Relaxed structures from a DFT study of these cases:
- a 2-atom Au cluster on Rh(111)
- a single Au adatom on Rh(111)
- a 3-atom Au cluster on Rh(111)
- a 4-atom Au cluster on Rh(111)
- a 5-atom Au cluster on Rh(111)
- a 6-atom Au cluster on Rh(111)

They can include metastable forms and reference structures, such as a clean host or a free molecule. Learned potentials proposed many of the starting structures, and made any amorphous part.

A slab (AuRh64), relaxed in PBEsol with the first 32 atoms held:
65
Lattice="10.692 0 0 5.346 9.2596 0 0 0 25.047" pbc="T T F"
Rh 1.336 0.772 1.996
Rh 4.01 0.772 1.996
Rh 6.682 0.772 1.996
Rh 9.356 0.772 1.996
Rh 2.673 3.087 1.996
Rh 5.346 3.087 1.996
Rh 8.019 3.087 1.996
Rh 10.692 3.087 1.996
Rh 4.01 5.401 1.996
Rh 6.682 5.401 1.996
Rh 9.356 5.401 1.996
Rh 12.028 5.401 1.996
Rh 5.346 7.716 1.996
Rh 8.019 7.716 1.996
Rh 10.692 7.716 1.996
Rh 13.365 7.716 1.996
Rh 2.673 1.543 4.178
Rh 5.346 1.543 4.178
Rh 8.019 1.543 4.178
Rh 10.692 1.543 4.178
Rh 4.01 3.858 4.178
Rh 6.682 3.858 4.178
Rh 9.356 3.858 4.178
Rh 12.028 3.858 4.178
Rh 5.346 6.173 4.178
Rh 8.019 6.173 4.178
Rh 10.692 6.173 4.178
Rh 13.365 6.173 4.178
Rh 6.682 8.488 4.178
Rh 9.356 8.488 4.178
Rh 12.028 8.488 4.178
Rh 14.702 8.488 4.178
Rh 0.011 0.006 6.335
Rh 2.675 0.001 6.322
Rh 5.338 0.006 6.335
Rh 8.021 0.002 6.319
Rh 1.338 2.316 6.322
Rh 4.011 2.316 6.322
Rh 6.682 2.318 6.323
Rh 9.359 2.318 6.323
Rh 2.675 4.62 6.335
Rh 5.348 4.628 6.323
Rh 8.021 4.63 6.322
Rh 10.693 4.628 6.323
Rh 4.012 6.945 6.319
Rh 6.687 6.946 6.323
Rh 9.354 6.946 6.323
Rh 12.029 6.945 6.319
Rh 1.305 0.753 8.481
Rh 4.044 0.753 8.48
Rh 6.694 0.771 8.469
Rh 9.348 0.771 8.469
Rh 2.675 3.126 8.48
Rh 5.354 3.091 8.477
Rh 8.021 3.089 8.47
Rh 10.687 3.091 8.477
Rh 4.014 5.411 8.469
Rh 6.686 5.402 8.47
Rh 9.355 5.401 8.469
Rh 12.027 5.411 8.469
Rh 5.342 7.71 8.469
Rh 8.021 7.71 8.477
Rh 10.7 7.71 8.469
Rh 13.367 7.717 8.465
Au 2.675 1.544 10.599

A slab (AuRh64), relaxed in PBEsol with the first 32 atoms held:
65
Lattice="10.692 0 0 5.346 9.2596 0 0 0 25.047" pbc="T T F"
Rh 1.336 0.772 1.996
Rh 4.01 0.772 1.996
Rh 6.682 0.772 1.996
Rh 9.356 0.772 1.996
Rh 2.673 3.087 1.996
Rh 5.346 3.087 1.996
Rh 8.019 3.087 1.996
Rh 10.692 3.087 1.996
Rh 4.01 5.401 1.996
Rh 6.682 5.401 1.996
Rh 9.356 5.401 1.996
Rh 12.028 5.401 1.996
Rh 5.346 7.716 1.996
Rh 8.019 7.716 1.996
Rh 10.692 7.716 1.996
Rh 13.365 7.716 1.996
Rh 2.673 1.543 4.178
Rh 5.346 1.543 4.178
Rh 8.019 1.543 4.178
Rh 10.692 1.543 4.178
Rh 4.01 3.858 4.178
Rh 6.682 3.858 4.178
Rh 9.356 3.858 4.178
Rh 12.028 3.858 4.178
Rh 5.346 6.173 4.178
Rh 8.019 6.173 4.178
Rh 10.692 6.173 4.178
Rh 13.365 6.173 4.178
Rh 6.682 8.488 4.178
Rh 9.356 8.488 4.178
Rh 12.028 8.488 4.178
Rh 14.702 8.488 4.178
Rh 0.007 0.002 6.329
Rh 2.669 0.002 6.328
Rh 5.343 0.003 6.323
Rh 8.025 0.003 6.322
Rh 1.338 2.316 6.319
Rh 4.007 2.319 6.328
Rh 6.684 2.317 6.321
Rh 9.361 2.319 6.328
Rh 2.676 4.625 6.328
Rh 5.348 4.631 6.321
Rh 8.02 4.631 6.32
Rh 10.692 4.625 6.328
Rh 4.012 6.945 6.321
Rh 6.684 6.945 6.32
Rh 9.356 6.945 6.321
Rh 12.03 6.94 6.322
Rh 1.338 0.744 8.481
Rh 4.021 0.767 8.475
Rh 6.684 0.77 8.468
Rh 9.348 0.767 8.474
Rh 2.699 3.101 8.481
Rh 5.355 3.088 8.47
Rh 8.013 3.088 8.47
Rh 10.669 3.101 8.481
Rh 4.015 5.409 8.47
Rh 6.684 5.402 8.469
Rh 9.352 5.409 8.47
Rh 12.03 5.413 8.474
Rh 5.344 7.71 8.47
Rh 8.024 7.71 8.47
Rh 10.695 7.718 8.468
Rh 13.365 7.718 8.468
Au 1.338 2.316 10.616

A slab (AuRh64, net moment 0.7 μB), relaxed in r2SCAN+rVV10 with the first 32 atoms held:
65
Lattice="10.7147 0 0 5.3573 9.2792 0 0 0 25.1" pbc="T T F"
Rh 1.339 0.774 2
Rh 4.019 0.774 2
Rh 6.696 0.774 2
Rh 9.376 0.774 2
Rh 2.679 3.093 2
Rh 5.357 3.093 2
Rh 8.036 3.093 2
Rh 10.715 3.093 2
Rh 4.019 5.412 2
Rh 6.696 5.412 2
Rh 9.376 5.412 2
Rh 12.054 5.412 2
Rh 5.357 7.732 2
Rh 8.036 7.732 2
Rh 10.715 7.732 2
Rh 13.393 7.732 2
Rh 2.679 1.546 4.187
Rh 5.357 1.546 4.187
Rh 8.036 1.546 4.187
Rh 10.715 1.546 4.187
Rh 4.019 3.866 4.187
Rh 6.696 3.866 4.187
Rh 9.376 3.866 4.187
Rh 12.054 3.866 4.187
Rh 5.357 6.186 4.187
Rh 8.036 6.186 4.187
Rh 10.715 6.186 4.187
Rh 13.393 6.186 4.187
Rh 6.696 8.506 4.187
Rh 9.376 8.506 4.187
Rh 12.054 8.506 4.187
Rh 14.733 8.506 4.187
Rh 2.679 0 6.337
Rh 8.036 0.002 6.337
Rh 1.339 2.32 6.337
Rh 4.019 2.32 6.337
Rh 6.695 2.322 6.342
Rh 9.377 2.322 6.341
Rh 5.359 4.637 6.342
Rh 8.036 4.639 6.34
Rh 10.714 4.637 6.342
Rh 4.02 6.958 6.337
Rh 6.7 6.96 6.341
Rh 9.373 6.96 6.342
Rh 12.053 6.958 6.337
Rh 0.01 0.005 6.353
Rh 5.348 0.005 6.353
Rh 2.679 4.629 6.352
Rh 1.307 0.755 8.504
Rh 4.05 0.755 8.504
Rh 6.706 0.771 8.497
Rh 9.367 0.772 8.497
Rh 2.679 3.13 8.504
Rh 5.362 3.096 8.506
Rh 8.036 3.095 8.498
Rh 10.71 3.096 8.506
Rh 4.021 5.421 8.497
Rh 6.699 5.412 8.498
Rh 9.374 5.412 8.498
Rh 12.051 5.421 8.497
Rh 5.352 7.726 8.497
Rh 8.036 7.727 8.506
Rh 10.721 7.726 8.497
Rh 13.393 7.733 8.493
Au 2.679 1.547 10.639

A slab (AuRh64), relaxed in RPBE with the first 32 atoms held:
65
Lattice="10.9002 0 0 5.4501 9.4399 0 0 0 25.5347" pbc="T T F"
Rh 1.362 0.787 2.035
Rh 4.088 0.787 2.035
Rh 6.812 0.787 2.035
Rh 9.538 0.787 2.035
Rh 2.725 3.147 2.035
Rh 5.45 3.147 2.035
Rh 8.175 3.147 2.035
Rh 10.9 3.147 2.035
Rh 4.088 5.506 2.035
Rh 6.812 5.506 2.035
Rh 9.538 5.506 2.035
Rh 12.262 5.506 2.035
Rh 5.45 7.866 2.035
Rh 8.175 7.866 2.035
Rh 10.9 7.866 2.035
Rh 13.625 7.866 2.035
Rh 2.725 1.573 4.259
Rh 5.45 1.573 4.259
Rh 8.175 1.573 4.259
Rh 10.9 1.573 4.259
Rh 4.088 3.933 4.259
Rh 6.812 3.933 4.259
Rh 9.538 3.933 4.259
Rh 12.262 3.933 4.259
Rh 5.45 6.293 4.259
Rh 8.175 6.293 4.259
Rh 10.9 6.293 4.259
Rh 13.625 6.293 4.259
Rh 6.812 8.653 4.259
Rh 9.538 8.653 4.259
Rh 12.262 8.653 4.259
Rh 14.988 8.653 4.259
Rh 2.725 0 6.44
Rh 8.175 0.001 6.436
Rh 1.363 2.36 6.44
Rh 4.087 2.36 6.44
Rh 6.811 2.362 6.44
Rh 9.54 2.362 6.44
Rh 5.451 4.717 6.44
Rh 8.175 4.72 6.439
Rh 10.9 4.717 6.44
Rh 4.089 7.079 6.436
Rh 6.816 7.08 6.44
Rh 9.535 7.08 6.44
Rh 12.262 7.079 6.436
Rh 0.011 0.006 6.454
Rh 5.439 0.006 6.454
Rh 2.725 4.707 6.454
Rh 1.33 0.768 8.645
Rh 4.12 0.768 8.645
Rh 6.823 0.785 8.629
Rh 9.528 0.785 8.629
Rh 8.175 3.148 8.629
Rh 2.725 3.184 8.645
Rh 5.457 3.151 8.637
Rh 10.893 3.151 8.637
Rh 4.091 5.516 8.629
Rh 6.815 5.506 8.629
Rh 9.536 5.505 8.629
Rh 12.26 5.516 8.629
Rh 5.444 7.859 8.629
Rh 8.175 7.859 8.637
Rh 10.907 7.859 8.629
Rh 13.625 7.867 8.625
Au 2.725 1.573 10.84

A slab (Au2Rh64), relaxed in PBEsol with the first 32 atoms held:
66
Lattice="10.692 0 0 5.346 9.2596 0 0 0 25.047" pbc="T T F"
Rh 1.336 0.772 1.996
Rh 4.01 0.772 1.996
Rh 6.682 0.772 1.996
Rh 9.356 0.772 1.996
Rh 2.673 3.087 1.996
Rh 5.346 3.087 1.996
Rh 8.019 3.087 1.996
Rh 10.692 3.087 1.996
Rh 4.01 5.401 1.996
Rh 6.682 5.401 1.996
Rh 9.356 5.401 1.996
Rh 12.028 5.401 1.996
Rh 5.346 7.716 1.996
Rh 8.019 7.716 1.996
Rh 10.692 7.716 1.996
Rh 13.365 7.716 1.996
Rh 2.673 1.543 4.178
Rh 5.346 1.543 4.178
Rh 8.019 1.543 4.178
Rh 10.692 1.543 4.178
Rh 4.01 3.858 4.178
Rh 6.682 3.858 4.178
Rh 9.356 3.858 4.178
Rh 12.028 3.858 4.178
Rh 5.346 6.173 4.178
Rh 8.019 6.173 4.178
Rh 10.692 6.173 4.178
Rh 13.365 6.173 4.178
Rh 6.682 8.488 4.178
Rh 9.356 8.488 4.178
Rh 12.028 8.488 4.178
Rh 14.702 8.488 4.178
Rh 0.005 0.002 6.325
Rh 2.674 0.001 6.326
Rh 5.335 0.005 6.334
Rh 8.017 0.002 6.317
Rh 1.348 2.316 6.34
Rh 4.014 2.313 6.321
Rh 6.674 2.323 6.333
Rh 9.357 2.319 6.319
Rh 2.678 4.62 6.34
Rh 5.347 4.63 6.326
Rh 8.018 4.633 6.324
Rh 10.695 4.629 6.326
Rh 4.011 6.941 6.325
Rh 6.687 6.943 6.325
Rh 9.353 6.945 6.324
Rh 12.026 6.943 6.32
Rh 1.3 0.747 8.485
Rh 4.035 0.745 8.48
Rh 6.692 0.767 8.466
Rh 9.348 0.773 8.464
Rh 2.638 3.108 8.473
Rh 5.383 3.08 8.48
Rh 8.027 3.087 8.469
Rh 10.673 3.089 8.476
Rh 4.014 5.447 8.485
Rh 6.688 5.406 8.482
Rh 9.353 5.403 8.471
Rh 12.018 5.418 8.476
Rh 5.342 7.72 8.468
Rh 8.018 7.711 8.482
Rh 10.696 7.71 8.469
Rh 13.362 7.723 8.464
Au 2.688 1.499 10.637
Au 4.059 3.869 10.637

A slab (Au2Rh64), relaxed in PBEsol with the first 32 atoms held:
66
Lattice="10.692 0 0 5.346 9.2596 0 0 0 25.047" pbc="T T F"
Rh 1.336 0.772 1.996
Rh 4.01 0.772 1.996
Rh 6.682 0.772 1.996
Rh 9.356 0.772 1.996
Rh 2.673 3.087 1.996
Rh 5.346 3.087 1.996
Rh 8.019 3.087 1.996
Rh 10.692 3.087 1.996
Rh 4.01 5.401 1.996
Rh 6.682 5.401 1.996
Rh 9.356 5.401 1.996
Rh 12.028 5.401 1.996
Rh 5.346 7.716 1.996
Rh 8.019 7.716 1.996
Rh 10.692 7.716 1.996
Rh 13.365 7.716 1.996
Rh 2.673 1.543 4.178
Rh 5.346 1.543 4.178
Rh 8.019 1.543 4.178
Rh 10.692 1.543 4.178
Rh 4.01 3.858 4.178
Rh 6.682 3.858 4.178
Rh 9.356 3.858 4.178
Rh 12.028 3.858 4.178
Rh 5.346 6.173 4.178
Rh 8.019 6.173 4.178
Rh 10.692 6.173 4.178
Rh 13.365 6.173 4.178
Rh 6.682 8.488 4.178
Rh 9.356 8.488 4.178
Rh 12.028 8.488 4.178
Rh 14.702 8.488 4.178
Rh 2.674 0.001 6.319
Rh 5.351 0.003 6.328
Rh 8.02 0.001 6.321
Rh 10.689 0.003 6.328
Rh 4.012 2.317 6.323
Rh 6.685 2.315 6.322
Rh 9.356 2.315 6.322
Rh 12.028 2.317 6.323
Rh 2.674 4.63 6.322
Rh 5.347 4.628 6.323
Rh 8.02 4.627 6.326
Rh 10.694 4.628 6.323
Rh 6.683 6.945 6.319
Rh 9.357 6.945 6.319
Rh 12.032 6.946 6.323
Rh 14.701 6.946 6.323
Rh 1.341 0.771 8.468
Rh 4.008 0.771 8.468
Rh 6.667 0.764 8.481
Rh 9.374 0.764 8.481
Rh 2.675 3.088 8.469
Rh 5.341 3.091 8.478
Rh 8.02 3.103 8.482
Rh 10.699 3.091 8.478
Rh 4.011 5.402 8.468
Rh 6.684 5.404 8.469
Rh 9.357 5.404 8.468
Rh 12.03 5.402 8.469
Rh 5.35 7.715 8.469
Rh 8.021 7.717 8.467
Rh 10.691 7.715 8.469
Rh 13.366 7.71 8.478
Au 8.023 1.535 10.624
Au 8.043 1.411 13.116

A slab (Au2Rh64), relaxed in PBEsol with the first 32 atoms held:
66
Lattice="10.692 0 0 5.346 9.2596 0 0 0 25.047" pbc="T T F"
Rh 1.336 0.772 1.996
Rh 4.01 0.772 1.996
Rh 6.682 0.772 1.996
Rh 9.356 0.772 1.996
Rh 2.673 3.087 1.996
Rh 5.346 3.087 1.996
Rh 8.019 3.087 1.996
Rh 10.692 3.087 1.996
Rh 4.01 5.401 1.996
Rh 6.682 5.401 1.996
Rh 9.356 5.401 1.996
Rh 12.028 5.401 1.996
Rh 5.346 7.716 1.996
Rh 8.019 7.716 1.996
Rh 10.692 7.716 1.996
Rh 13.365 7.716 1.996
Rh 2.673 1.543 4.178
Rh 5.346 1.543 4.178
Rh 8.019 1.543 4.178
Rh 10.692 1.543 4.178
Rh 4.01 3.858 4.178
Rh 6.682 3.858 4.178
Rh 9.356 3.858 4.178
Rh 12.028 3.858 4.178
Rh 5.346 6.173 4.178
Rh 8.019 6.173 4.178
Rh 10.692 6.173 4.178
Rh 13.365 6.173 4.178
Rh 6.682 8.488 4.178
Rh 9.356 8.488 4.178
Rh 12.028 8.488 4.178
Rh 14.702 8.488 4.178
Rh 0.001 0.001 6.32
Rh 2.674 0.001 6.32
Rh 1.337 2.315 6.32
Rh 4.01 2.315 6.322
Rh 6.683 2.312 6.321
Rh 9.357 2.315 6.322
Rh 5.344 4.632 6.321
Rh 8.023 4.632 6.321
Rh 10.695 4.631 6.326
Rh 13.363 4.631 6.326
Rh 6.683 6.946 6.322
Rh 9.359 6.947 6.326
Rh 12.03 6.945 6.313
Rh 14.7 6.947 6.326
Rh 10.693 9.257 6.327
Rh 13.366 9.257 6.327
Rh 1.337 0.772 8.469
Rh 4.008 0.775 8.469
Rh 6.683 0.779 8.474
Rh 9.359 0.775 8.469
Rh 2.675 3.084 8.469
Rh 5.348 3.087 8.468
Rh 8.019 3.087 8.468
Rh 10.692 3.084 8.469
Rh 4.016 5.399 8.474
Rh 6.684 5.401 8.468
Rh 9.351 5.399 8.474
Rh 12.03 5.384 8.484
Rh 5.351 7.717 8.469
Rh 8.016 7.717 8.469
Rh 10.678 7.726 8.483
Rh 13.382 7.726 8.484
Au 12.029 6.947 10.633
Au 12.03 6.978 13.126

A slab (Au2Rh64, net moment 0.9 μB), relaxed in r2SCAN+rVV10 with the first 32 atoms held:
66
Lattice="10.7147 0 0 5.3573 9.2792 0 0 0 25.1" pbc="T T F"
Rh 1.339 0.774 2
Rh 4.019 0.774 2
Rh 6.696 0.774 2
Rh 9.376 0.774 2
Rh 2.679 3.093 2
Rh 5.357 3.093 2
Rh 8.036 3.093 2
Rh 10.715 3.093 2
Rh 4.019 5.412 2
Rh 6.696 5.412 2
Rh 9.376 5.412 2
Rh 12.054 5.412 2
Rh 5.357 7.732 2
Rh 8.036 7.732 2
Rh 10.715 7.732 2
Rh 13.393 7.732 2
Rh 2.679 1.546 4.187
Rh 5.357 1.546 4.187
Rh 8.036 1.546 4.187
Rh 10.715 1.546 4.187
Rh 4.019 3.866 4.187
Rh 6.696 3.866 4.187
Rh 9.376 3.866 4.187
Rh 12.054 3.866 4.187
Rh 5.357 6.186 4.187
Rh 8.036 6.186 4.187
Rh 10.715 6.186 4.187
Rh 13.393 6.186 4.187
Rh 6.696 8.506 4.187
Rh 9.376 8.506 4.187
Rh 12.054 8.506 4.187
Rh 14.733 8.506 4.187
Rh 0.004 0.001 6.342
Rh 2.679 -0.001 6.34
Rh 8.033 0.001 6.335
Rh 4.022 2.317 6.331
Rh 9.376 2.324 6.338
Rh 5.358 4.64 6.34
Rh 8.034 4.643 6.343
Rh 10.716 4.639 6.346
Rh 4.019 6.955 6.342
Rh 6.701 6.957 6.346
Rh 9.371 6.959 6.343
Rh 12.05 6.957 6.338
Rh 5.346 0.005 6.351
Rh 1.35 2.322 6.356
Rh 6.687 2.327 6.351
Rh 2.682 4.629 6.355
Rh 1.302 0.747 8.507
Rh 4.04 0.748 8.502
Rh 6.704 0.769 8.495
Rh 9.367 0.774 8.493
Rh 2.645 3.113 8.494
Rh 5.391 3.086 8.502
Rh 8.042 3.093 8.499
Rh 10.697 3.094 8.506
Rh 6.699 5.415 8.512
Rh 9.372 5.414 8.501
Rh 12.044 5.427 8.506
Rh 4.022 5.457 8.507
Rh 5.351 7.736 8.497
Rh 8.035 7.729 8.512
Rh 10.717 7.727 8.498
Rh 13.389 7.739 8.493
Au 2.685 1.496 10.675
Au 4.066 3.886 10.675

A slab (Au2Rh64), relaxed in RPBE with the first 32 atoms held:
66
Lattice="10.9002 0 0 5.4501 9.4399 0 0 0 25.5347" pbc="T T F"
Rh 1.362 0.787 2.035
Rh 4.088 0.787 2.035
Rh 6.812 0.787 2.035
Rh 9.538 0.787 2.035
Rh 2.725 3.147 2.035
Rh 5.45 3.147 2.035
Rh 8.175 3.147 2.035
Rh 10.9 3.147 2.035
Rh 4.088 5.506 2.035
Rh 6.812 5.506 2.035
Rh 9.538 5.506 2.035
Rh 12.262 5.506 2.035
Rh 5.45 7.866 2.035
Rh 8.175 7.866 2.035
Rh 10.9 7.866 2.035
Rh 13.625 7.866 2.035
Rh 2.725 1.573 4.259
Rh 5.45 1.573 4.259
Rh 8.175 1.573 4.259
Rh 10.9 1.573 4.259
Rh 4.088 3.933 4.259
Rh 6.812 3.933 4.259
Rh 9.538 3.933 4.259
Rh 12.262 3.933 4.259
Rh 5.45 6.293 4.259
Rh 8.175 6.293 4.259
Rh 10.9 6.293 4.259
Rh 13.625 6.293 4.259
Rh 6.812 8.653 4.259
Rh 9.538 8.653 4.259
Rh 12.262 8.653 4.259
Rh 14.988 8.653 4.259
Rh 0.005 0.002 6.444
Rh 2.725 0 6.442
Rh 8.172 0.001 6.433
Rh 4.091 2.358 6.439
Rh 9.538 2.363 6.436
Rh 5.45 4.719 6.442
Rh 8.173 4.723 6.44
Rh 10.902 4.719 6.442
Rh 4.088 7.074 6.444
Rh 6.816 7.078 6.441
Rh 9.534 7.08 6.441
Rh 12.26 7.078 6.436
Rh 5.437 0.006 6.452
Rh 1.376 2.362 6.461
Rh 6.8 2.368 6.452
Rh 2.73 4.707 6.461
Rh 1.325 0.76 8.647
Rh 4.109 0.759 8.644
Rh 6.821 0.782 8.625
Rh 9.529 0.787 8.623
Rh 5.485 3.141 8.643
Rh 8.182 3.147 8.628
Rh 10.88 3.149 8.634
Rh 2.691 3.166 8.646
Rh 6.818 5.511 8.639
Rh 9.535 5.508 8.63
Rh 12.25 5.523 8.634
Rh 4.092 5.552 8.647
Rh 5.445 7.869 8.626
Rh 8.174 7.859 8.639
Rh 10.903 7.86 8.628
Rh 13.62 7.873 8.623
Au 2.729 1.511 10.879
Au 4.145 3.961 10.879

A slab (Au2Rh64, net moment 0.6 μB), relaxed in r2SCAN+rVV10 with the first 32 atoms held:
66
Lattice="10.7147 0 0 5.3573 9.2792 0 0 0 25.1" pbc="T T F"
Rh 1.339 0.774 2
Rh 4.019 0.774 2
Rh 6.696 0.774 2
Rh 9.376 0.774 2
Rh 2.679 3.093 2
Rh 5.357 3.093 2
Rh 8.036 3.093 2
Rh 10.715 3.093 2
Rh 4.019 5.412 2
Rh 6.696 5.412 2
Rh 9.376 5.412 2
Rh 12.054 5.412 2
Rh 5.357 7.732 2
Rh 8.036 7.732 2
Rh 10.715 7.732 2
Rh 13.393 7.732 2
Rh 2.679 1.546 4.187
Rh 5.357 1.546 4.187
Rh 8.036 1.546 4.187
Rh 10.715 1.546 4.187
Rh 4.019 3.866 4.187
Rh 6.696 3.866 4.187
Rh 9.376 3.866 4.187
Rh 12.054 3.866 4.187
Rh 5.357 6.186 4.187
Rh 8.036 6.186 4.187
Rh 10.715 6.186 4.187
Rh 13.393 6.186 4.187
Rh 6.696 8.506 4.187
Rh 9.376 8.506 4.187
Rh 12.054 8.506 4.187
Rh 14.733 8.506 4.187
Rh 2.68 0.001 6.337
Rh 5.362 0.003 6.346
Rh 8.037 0.001 6.339
Rh 10.712 0.003 6.346
Rh 4.021 2.322 6.341
Rh 6.699 2.32 6.34
Rh 9.376 2.32 6.34
Rh 12.054 2.322 6.341
Rh 2.68 4.64 6.34
Rh 5.358 4.638 6.341
Rh 8.037 4.637 6.344
Rh 10.716 4.638 6.341
Rh 6.697 6.959 6.337
Rh 9.377 6.959 6.337
Rh 12.057 6.961 6.341
Rh 14.732 6.961 6.341
Rh 1.344 0.772 8.496
Rh 4.016 0.773 8.496
Rh 6.681 0.766 8.509
Rh 9.394 0.765 8.509
Rh 2.68 3.094 8.497
Rh 5.353 3.097 8.506
Rh 8.037 3.11 8.51
Rh 10.722 3.097 8.506
Rh 4.019 5.413 8.496
Rh 6.698 5.415 8.497
Rh 9.377 5.415 8.496
Rh 12.056 5.413 8.497
Rh 5.361 7.731 8.497
Rh 8.037 7.733 8.495
Rh 10.714 7.731 8.497
Rh 13.395 7.726 8.506
Au 8.04 1.538 10.657
Au 8.059 1.413 13.153

A slab (Au2Rh64), relaxed in RPBE with the first 32 atoms held:
66
Lattice="10.9002 0 0 5.4501 9.4399 0 0 0 25.5347" pbc="T T F"
Rh 1.362 0.787 2.035
Rh 4.088 0.787 2.035
Rh 6.812 0.787 2.035
Rh 9.538 0.787 2.035
Rh 2.725 3.147 2.035
Rh 5.45 3.147 2.035
Rh 8.175 3.147 2.035
Rh 10.9 3.147 2.035
Rh 4.088 5.506 2.035
Rh 6.812 5.506 2.035
Rh 9.538 5.506 2.035
Rh 12.262 5.506 2.035
Rh 5.45 7.866 2.035
Rh 8.175 7.866 2.035
Rh 10.9 7.866 2.035
Rh 13.625 7.866 2.035
Rh 2.725 1.573 4.259
Rh 5.45 1.573 4.259
Rh 8.175 1.573 4.259
Rh 10.9 1.573 4.259
Rh 4.088 3.933 4.259
Rh 6.812 3.933 4.259
Rh 9.538 3.933 4.259
Rh 12.262 3.933 4.259
Rh 5.45 6.293 4.259
Rh 8.175 6.293 4.259
Rh 10.9 6.293 4.259
Rh 13.625 6.293 4.259
Rh 6.812 8.653 4.259
Rh 9.538 8.653 4.259
Rh 12.262 8.653 4.259
Rh 14.988 8.653 4.259
Rh 2.725 0 6.436
Rh 5.455 0.002 6.447
Rh 8.175 0.001 6.439
Rh 10.896 0.003 6.447
Rh 4.089 2.361 6.44
Rh 6.814 2.359 6.44
Rh 9.536 2.359 6.44
Rh 12.261 2.361 6.44
Rh 2.725 4.72 6.439
Rh 5.45 4.718 6.44
Rh 8.175 4.715 6.445
Rh 10.901 4.718 6.44
Rh 6.812 7.079 6.436
Rh 9.538 7.079 6.436
Rh 12.265 7.08 6.44
Rh 14.986 7.08 6.44
Rh 1.366 0.785 8.629
Rh 4.085 0.785 8.629
Rh 6.798 0.779 8.645
Rh 9.553 0.779 8.645
Rh 2.725 3.147 8.629
Rh 5.443 3.151 8.636
Rh 8.175 3.16 8.646
Rh 10.907 3.151 8.636
Rh 4.087 5.506 8.629
Rh 6.813 5.508 8.629
Rh 9.538 5.508 8.629
Rh 12.263 5.506 8.629
Rh 5.452 7.864 8.629
Rh 8.175 7.866 8.627
Rh 10.898 7.865 8.629
Rh 13.625 7.858 8.635
Au 8.177 1.566 10.866
Au 8.194 1.476 13.428

A slab (Au3Rh64), relaxed in PBEsol with the first 32 atoms held:
67
Lattice="10.692 0 0 5.346 9.2596 0 0 0 25.047" pbc="T T F"
Rh 1.336 0.772 1.996
Rh 4.01 0.772 1.996
Rh 6.682 0.772 1.996
Rh 9.356 0.772 1.996
Rh 2.673 3.087 1.996
Rh 5.346 3.087 1.996
Rh 8.019 3.087 1.996
Rh 10.692 3.087 1.996
Rh 4.01 5.401 1.996
Rh 6.682 5.401 1.996
Rh 9.356 5.401 1.996
Rh 12.028 5.401 1.996
Rh 5.346 7.716 1.996
Rh 8.019 7.716 1.996
Rh 10.692 7.716 1.996
Rh 13.365 7.716 1.996
Rh 2.673 1.543 4.178
Rh 5.346 1.543 4.178
Rh 8.019 1.543 4.178
Rh 10.692 1.543 4.178
Rh 4.01 3.858 4.178
Rh 6.682 3.858 4.178
Rh 9.356 3.858 4.178
Rh 12.028 3.858 4.178
Rh 5.346 6.173 4.178
Rh 8.019 6.173 4.178
Rh 10.692 6.173 4.178
Rh 13.365 6.173 4.178
Rh 6.682 8.488 4.178
Rh 9.356 8.488 4.178
Rh 12.028 8.488 4.178
Rh 14.702 8.488 4.178
Rh 2.677 -0.001 6.324
Rh 5.335 0.007 6.334
Rh 8.019 0.003 6.318
Rh 4.013 2.313 6.324
Rh 6.674 2.322 6.333
Rh 9.356 2.316 6.321
Rh 2.678 4.626 6.33
Rh 5.348 4.631 6.327
Rh 8.014 4.633 6.327
Rh 10.692 4.63 6.321
Rh 4.015 6.942 6.33
Rh 6.684 6.944 6.328
Rh 9.346 6.949 6.333
Rh 12.027 6.945 6.318
Rh 5.352 9.258 6.33
Rh 1.35 2.308 6.353
Rh 1.3 0.786 8.477
Rh 4.035 0.758 8.487
Rh 6.692 0.768 8.465
Rh 9.339 0.775 8.469
Rh 2.643 3.113 8.477
Rh 5.386 3.079 8.477
Rh 8.025 3.087 8.469
Rh 10.671 3.1 8.472
Rh 4.006 5.437 8.485
Rh 6.683 5.402 8.496
Rh 9.359 5.397 8.47
Rh 12.018 5.416 8.469
Rh 5.315 7.703 8.486
Rh 8.046 7.688 8.478
Rh 10.7 7.711 8.466
Rh 13.356 7.722 8.464
Au 4.063 3.847 10.642
Au 6.72 8.454 10.642
Au 2.717 1.522 10.713

A slab (Au3Rh64), relaxed in PBEsol with the first 32 atoms held:
67
Lattice="10.692 0 0 5.346 9.2596 0 0 0 25.047" pbc="T T F"
Rh 1.336 0.772 1.996
Rh 4.01 0.772 1.996
Rh 6.682 0.772 1.996
Rh 9.356 0.772 1.996
Rh 2.673 3.087 1.996
Rh 5.346 3.087 1.996
Rh 8.019 3.087 1.996
Rh 10.692 3.087 1.996
Rh 4.01 5.401 1.996
Rh 6.682 5.401 1.996
Rh 9.356 5.401 1.996
Rh 12.028 5.401 1.996
Rh 5.346 7.716 1.996
Rh 8.019 7.716 1.996
Rh 10.692 7.716 1.996
Rh 13.365 7.716 1.996
Rh 2.673 1.543 4.178
Rh 5.346 1.543 4.178
Rh 8.019 1.543 4.178
Rh 10.692 1.543 4.178
Rh 4.01 3.858 4.178
Rh 6.682 3.858 4.178
Rh 9.356 3.858 4.178
Rh 12.028 3.858 4.178
Rh 5.346 6.173 4.178
Rh 8.019 6.173 4.178
Rh 10.692 6.173 4.178
Rh 13.365 6.173 4.178
Rh 6.682 8.488 4.178
Rh 9.356 8.488 4.178
Rh 12.028 8.488 4.178
Rh 14.702 8.488 4.178
Rh 0.001 0.001 6.318
Rh 2.679 0.007 6.339
Rh 5.341 0.007 6.339
Rh 8.019 0.001 6.318
Rh 1.346 2.317 6.339
Rh 4.01 2.315 6.321
Rh 6.675 2.317 6.339
Rh 9.356 2.321 6.322
Rh 2.676 4.622 6.339
Rh 5.344 4.622 6.339
Rh 8.019 4.63 6.327
Rh 10.694 4.63 6.328
Rh 4.01 6.944 6.318
Rh 6.688 6.942 6.322
Rh 9.356 6.946 6.327
Rh 12.025 6.942 6.322
Rh 1.296 0.748 8.483
Rh 4.01 0.724 8.472
Rh 6.725 0.748 8.483
Rh 9.356 0.77 8.462
Rh 2.632 3.111 8.472
Rh 5.388 3.111 8.472
Rh 8.036 3.088 8.481
Rh 10.677 3.088 8.48
Rh 4.01 5.45 8.483
Rh 6.692 5.415 8.481
Rh 9.356 5.402 8.473
Rh 12.02 5.415 8.481
Rh 5.345 7.718 8.462
Rh 8.013 7.702 8.48
Rh 10.699 7.702 8.481
Rh 13.367 7.718 8.463
Au 2.617 1.511 10.66
Au 5.406 1.512 10.66
Au 4.01 3.926 10.66
